Relaxed structures: Pnma NiSi(001) on R3m MoS2(0001)

5 cells of NiSi(001) on 10 of MoS2(0001), with [1-20] along [41-50]; the film is strained by +2.6% and +0.2% in the plane and −1.6% along its normal. The learned potential PET-MAD placed the film on the substrate, for up to three pairs of terminations. DFT then relaxed up to 6 Å on each side of the interface, with the rest of the substrate held and the rest of the film rigid, and the same atoms of each slab alone.

The interface (40 Mo, 50 Ni, 80 S and 50 Si atoms), relaxed in r2SCAN+rVV10:
220
Lattice="-1.5888 8.2555 0 -9.5327 -5.5037 0 0 0 50.4" pbc="T T F"
S -7.946 -4.577 7.216
S -9.535 -1.825 7.216
S -6.357 -1.825 7.216
S -3.18 -1.825 7.216
S -7.946 0.927 7.216
S -4.768 0.926 7.216
S -1.591 0.926 7.216
S -6.357 3.678 7.216
S -3.18 3.678 7.216
S -1.591 6.43 7.216
Mo -7.946 -2.743 8.77
Mo -4.769 -2.743 8.77
Mo -9.535 0.009 8.77
Mo -6.358 0.008 8.77
Mo -3.18 0.009 8.77
Mo -0.003 0.008 8.77
Mo -7.946 2.76 8.77
Mo -4.769 2.76 8.77
Mo -1.591 2.76 8.77
Mo -3.18 5.512 8.77
S -7.946 -4.576 10.324
S -9.535 -1.824 10.324
S -6.357 -1.824 10.324
S -3.179 -1.824 10.324
S -7.946 0.928 10.324
S -4.768 0.927 10.324
S -1.591 0.927 10.324
S -6.357 3.679 10.324
S -3.18 3.679 10.324
S -1.591 6.431 10.324
S -7.944 -2.752 13.359
S -4.766 -2.752 13.359
S -9.533 0 13.359
S -6.355 0 13.359
S -3.178 0 13.359
S 0 0 13.359
S -7.944 2.752 13.359
S -4.766 2.752 13.359
S -1.589 2.752 13.359
S -3.178 5.504 13.359
Mo -9.533 -3.669 14.913
Mo -6.355 -3.669 14.913
Mo -7.944 -0.917 14.913
Mo -4.766 -0.917 14.913
Mo -1.589 -0.917 14.913
Mo -9.533 1.835 14.913
Mo -6.355 1.835 14.913
Mo -3.178 1.835 14.913
Mo -4.766 4.586 14.913
Mo -1.589 4.586 14.913
S -7.944 -2.752 16.468
S -4.766 -2.752 16.468
S -9.533 0 16.468
S -6.355 0 16.468
S -3.178 0 16.468
S 0 0 16.468
S -7.944 2.752 16.468
S -4.766 2.752 16.468
S -1.589 2.752 16.468
S -3.178 5.504 16.468
S -9.533 -3.669 19.562
S -6.355 -3.669 19.562
S -7.944 -0.917 19.562
S -4.766 -0.917 19.562
S -1.589 -0.917 19.562
S -9.533 1.835 19.562
S -6.355 1.835 19.562
S -3.178 1.835 19.562
S -4.766 4.586 19.562
S -1.589 4.586 19.562
Mo -7.944 -4.586 21.116
Mo -9.533 -1.835 21.116
Mo -6.355 -1.835 21.116
Mo -3.178 -1.835 21.116
Mo -7.944 0.917 21.116
Mo -4.766 0.917 21.116
Mo -1.589 0.917 21.116
Mo -6.355 3.669 21.116
Mo -3.178 3.669 21.116
Mo -1.589 6.421 21.116
S -9.533 -3.669 22.671
S -6.355 -3.669 22.671
S -7.944 -0.917 22.671
S -4.766 -0.917 22.671
S -1.589 -0.917 22.671
S -9.533 1.835 22.671
S -6.355 1.835 22.671
S -3.178 1.835 22.671
S -4.766 4.586 22.671
S -1.589 4.586 22.671
S -3.165 3.651 25.645
S -4.762 6.398 25.64
S -7.95 -4.588 25.714
S -9.537 -1.859 25.711
S -6.399 -1.825 25.686
S -7.958 0.918 25.698
S -4.765 0.904 25.689
S -1.561 0.872 25.695
S -6.396 3.661 25.688
S -1.546 6.396 25.726
Mo -4.78 -2.727 27.202
Mo -3.151 -0.063 27.221
Mo -6.388 0.019 27.244
Mo -1.619 2.718 27.227
Mo -4.746 2.778 27.206
Mo -3.194 5.462 27.213
Mo -7.96 -2.774 27.274
Mo -9.487 -0.04 27.281
Mo -11.086 2.744 27.271
Mo -7.985 2.737 27.268
S -4.748 0.932 28.742
S -9.601 -1.903 28.836
S -6.357 -1.811 28.782
S -1.584 0.826 28.832
S -6.385 3.716 28.762
S -3.184 3.658 28.793
S -1.569 6.332 28.795
S -4.777 6.38 28.788
S -7.939 -4.578 28.919
S -7.887 0.945 28.902
Si -4.802 1.321 30.969
Si -1.356 5.588 30.964
Si -1.793 -0.075 31.103
Si -6.923 3.917 31.065
Ni -7.714 -4.285 31.268
Ni -0.755 3.451 31.328
Ni -6.988 1.668 31.399
Ni -3.498 5.933 31.53
Si -8.03 -1.972 31.552
Ni -3.986 -0.679 31.578
Ni -8.896 -0.008 32.022
Ni -2.817 1.646 32.039
Ni -4.964 3.311 32.016
Ni -6.011 -2.499 32.128
Ni -1.516 7.478 32.141
Si -6.249 -0.231 32.409
Si -0.293 1.507 32.433
Si -2.794 3.883 32.507
Si -5.396 5.558 32.523
Si -8.816 2.177 32.628
Si -9.825 -1.439 33.54
Si -6.33 2.26 33.544
Si -7.266 -3.709 33.565
Si -3.723 0.23 33.628
Si -2.767 6.283 33.654
Ni -7.471 -1.404 34.033
Ni -1.4 0.321 34.071
Ni -3.949 2.489 34.148
Ni -6.476 4.553 34.146
Ni -9.974 0.842 34.163
Ni -9.218 -3.303 34.735
Ni -5.696 0.466 34.749
Ni -3.174 -1.676 34.788
Ni -8.245 2.72 34.798
Ni -2.201 4.38 34.763
Si -5.543 -1.827 35.333
Si -8.062 0.397 35.347
Si -2.05 2.076 35.356
Si -10.642 2.65 35.359
Si -4.579 4.271 35.379
Si -8.055 -2.073 36.284
Si -2.017 -0.422 36.284
Si -10.597 0.128 36.284
Si -4.559 1.779 36.284
Si -7.101 3.981 36.284
Ni -7.887 -4.385 36.843
Ni -4.392 -0.532 36.843
Ni -6.934 1.669 36.843
Ni -0.897 3.32 36.843
Ni -3.439 5.522 36.843
Ni -6.139 -2.459 37.535
Ni -8.681 -0.257 37.535
Ni -2.644 1.394 37.535
Ni -5.186 3.595 37.535
Ni -1.69 7.448 37.535
Si -9.802 -4.001 38.092
Si -6.307 -0.148 38.092
Si -8.849 2.053 38.092
Si -2.812 3.704 38.092
Si -5.354 5.906 38.092
Si -7.285 -3.727 39.015
Si -9.827 -1.526 39.015
Si -3.79 0.126 39.015
Si -6.332 2.327 39.015
Si -2.836 6.18 39.015
Ni -7.454 -1.424 39.58
Ni -1.416 0.227 39.58
Ni -9.996 0.777 39.58
Ni -3.958 2.428 39.58
Ni -6.5 4.63 39.58
Ni -9.186 -3.328 40.256
Ni -3.148 -1.677 40.256
Ni -5.69 0.525 40.256
Ni -8.232 2.726 40.256
Ni -2.195 4.377 40.256
Si -5.503 -1.77 40.755
Si -8.045 0.431 40.755
Si -2.007 2.083 40.755
Si -10.587 2.633 40.755
Si -4.549 4.284 40.755
Si -8.043 -2.061 41.803
Si -2.006 -0.41 41.803
Si -10.585 0.141 41.803
Si -4.548 1.792 41.803
Si -7.09 3.993 41.803
Ni -7.841 -4.333 42.245
Ni -4.346 -0.48 42.245
Ni -6.888 1.721 42.245
Ni -0.851 3.372 42.245
Ni -3.393 5.574 42.245
Ni -6.053 -2.37 42.906
Ni -8.595 -0.169 42.906
Ni -2.557 1.482 42.906
Ni -5.1 3.683 42.906
Ni -1.604 7.536 42.906
Si -6.325 -0.164 43.246
Si -0.288 1.487 43.246
Si -8.867 2.038 43.246
Si -2.83 3.689 43.246
Si -5.372 5.89 43.246

The strained slab of Pnma NiSi(001) alone (50 Ni and 50 Si atoms), relaxed in r2SCAN+rVV10:
100
Lattice="-1.5888 8.2555 0 -9.5327 -5.5037 0 0 0 25.6" pbc="T T F"
Si -4.908 1.475 6.55
Si -8.338 -2.546 6.581
Si -6.926 4.165 6.905
Si -1.915 -0.083 7.031
Ni -4.152 -0.538 7.209
Si -10.565 0.084 7.16
Ni -6.999 1.91 7.189
Ni -0.906 3.385 7.217
Ni -9.132 3.716 7.247
Ni -3.464 5.877 7.279
Ni -6.345 -2.281 7.729
Ni -8.411 -0.534 7.685
Ni -2.963 1.726 7.678
Ni -4.984 3.444 7.744
Ni -1.624 7.519 7.918
Si -9.732 -4.007 8.214
Si -8.895 1.75 8.245
Si -5.494 5.75 8.187
Si -6.229 -0.055 8.254
Si -2.829 3.91 8.327
Si -7.27 -3.663 9.321
Si -9.777 -1.551 9.297
Si -3.776 0.255 9.296
Si -6.269 2.354 9.312
Si -2.824 6.258 9.421
Ni -1.458 0.297 9.801
Ni -6.527 4.634 9.822
Ni -7.442 -1.394 9.868
Ni -9.999 0.714 9.85
Ni -3.948 2.504 9.882
Ni -9.212 -3.368 10.528
Ni -3.233 -1.641 10.515
Ni -5.713 0.501 10.523
Ni -8.251 2.706 10.493
Ni -2.21 4.361 10.54
Si -5.555 -1.806 11.099
Si -8.084 0.409 11.103
Si -2.054 2.063 11.102
Si -10.637 2.59 11.067
Si -4.612 4.296 11.099
Si -8.072 -2.077 12.026
Si -2.035 -0.426 12.026
Si -10.614 0.124 12.026
Si -4.577 1.775 12.026
Si -7.119 3.977 12.026
Ni -7.905 -4.389 12.584
Ni -4.41 -0.537 12.584
Ni -6.952 1.665 12.584
Ni -0.914 3.316 12.584
Ni -3.456 5.517 12.584
Ni -6.157 -2.463 13.277
Ni -8.699 -0.261 13.277
Ni -2.661 1.39 13.277
Ni -5.203 3.591 13.277
Ni -1.708 7.444 13.277
Si -9.82 -4.005 13.833
Si -6.324 -0.152 13.833
Si -8.867 2.049 13.833
Si -2.829 3.7 13.833
Si -5.371 5.902 13.833
Si -7.303 -3.731 14.756
Si -9.845 -1.53 14.756
Si -3.807 0.121 14.756
Si -6.349 2.323 14.756
Si -2.854 6.175 14.756
Ni -7.471 -1.428 15.321
Ni -1.434 0.223 15.321
Ni -10.013 0.773 15.321
Ni -3.976 2.424 15.321
Ni -6.518 4.626 15.321
Ni -9.203 -3.332 15.997
Ni -3.166 -1.681 15.997
Ni -5.708 0.52 15.997
Ni -8.25 2.722 15.997
Ni -2.213 4.373 15.997
Si -5.52 -1.774 16.497
Si -8.062 0.427 16.497
Si -2.025 2.078 16.497
Si -10.604 2.629 16.497
Si -4.567 4.28 16.497
Si -8.061 -2.065 17.545
Si -2.023 -0.414 17.545
Si -10.603 0.136 17.545
Si -4.566 1.788 17.545
Si -7.108 3.989 17.545
Ni -7.859 -4.337 17.987
Ni -4.364 -0.485 17.987
Ni -6.906 1.717 17.987
Ni -0.869 3.368 17.987
Ni -3.41 5.569 17.987
Ni -6.07 -2.375 18.648
Ni -8.612 -0.173 18.648
Ni -2.575 1.478 18.648
Ni -5.117 3.679 18.648
Ni -1.622 7.532 18.648
Si -6.343 -0.168 18.988
Si -0.305 1.483 18.988
Si -8.885 2.034 18.988
Si -2.847 3.685 18.988
Si -5.389 5.886 18.988
